Relaxed crystal structures

LaYOs4 (F-43m), relaxed in r2SCAN:
{"group": "F-43m", "cell": {"a": 7.642}, "sites": [["Y", "4a", 0, 0, 0], ["La", "4c", 0.25, 0.25, 0.25], ["Os", "16e", 0.6253, 0.6253, 0.6253]]}

SrYIr4 (F-43m), relaxed in r2SCAN:
{"group": "F-43m", "cell": {"a": 7.613}, "sites": [["Y", "4a", 0, 0, 0], ["Sr", "4c", 0.25, 0.25, 0.25], ["Ir", "16e", 0.6251, 0.6251, 0.6251]]}

BaYIr4 (F-43m), relaxed in r2SCAN:
{"group": "F-43m", "cell": {"a": 7.696}, "sites": [["Y", "4a", 0, 0, 0], ["Ba", "4c", 0.25, 0.25, 0.25], ["Ir", "16e", 0.6254, 0.6254, 0.6254]]}

CaYIr4 (F-43m), relaxed in r2SCAN:
{"group": "F-43m", "cell": {"a": 7.532}, "sites": [["Y", "4a", 0, 0, 0], ["Ca", "4c", 0.25, 0.25, 0.25], ["Ir", "16e", 0.6249, 0.6249, 0.6249]]}

NaYIr4 (F-43m), relaxed in r2SCAN:
{"group": "F-43m", "cell": {"a": 7.463}, "sites": [["Y", "4a", 0, 0, 0], ["Na", "4c", 0.25, 0.25, 0.25], ["Ir", "16e", 0.6249, 0.6249, 0.6249]]}

LaYRu4 (F-43m), relaxed in r2SCAN:
{"group": "F-43m", "cell": {"a": 7.604}, "sites": [["Y", "4a", 0, 0, 0], ["La", "4c", 0.25, 0.25, 0.25], ["Ru", "16e", 0.6253, 0.6253, 0.6253]]}

YThRu4 (F-43m), relaxed in r2SCAN:
{"group": "F-43m", "cell": {"a": 7.581}, "sites": [["Y", "4a", 0, 0, 0], ["Th", "4c", 0.25, 0.25, 0.25], ["Ru", "16e", 0.6253, 0.6253, 0.6253]]}

YbYIr4 (F-43m), relaxed in r2SCAN:
{"group": "F-43m", "cell": {"a": 7.519}, "sites": [["Y", "4a", 0, 0, 0], ["Yb", "4c", 0.25, 0.25, 0.25], ["Ir", "16e", 0.6249, 0.6249, 0.6249]]}

YMgIr4 (F-43m), relaxed in r2SCAN:
{"group": "F-43m", "cell": {"a": 7.435}, "sites": [["Y", "4a", 0, 0, 0], ["Mg", "4c", 0.25, 0.25, 0.25], ["Ir", "16e", 0.6246, 0.6246, 0.6246]]}

YIr4Cd (F-43m), relaxed in PBE:
{"group": "F-43m", "cell": {"a": 7.511}, "sites": [["Y", "4a", 0, 0, 0], ["Cd", "4c", 0.25, 0.25, 0.25], ["Ir", "16e", 0.6248, 0.6248, 0.6248]]}

YIr4Cd (F-43m), relaxed in r2SCAN:
{"group": "F-43m", "cell": {"a": 7.463}, "sites": [["Y", "4a", 0, 0, 0], ["Cd", "4c", 0.25, 0.25, 0.25], ["Ir", "16e", 0.6247, 0.6247, 0.6247]]}
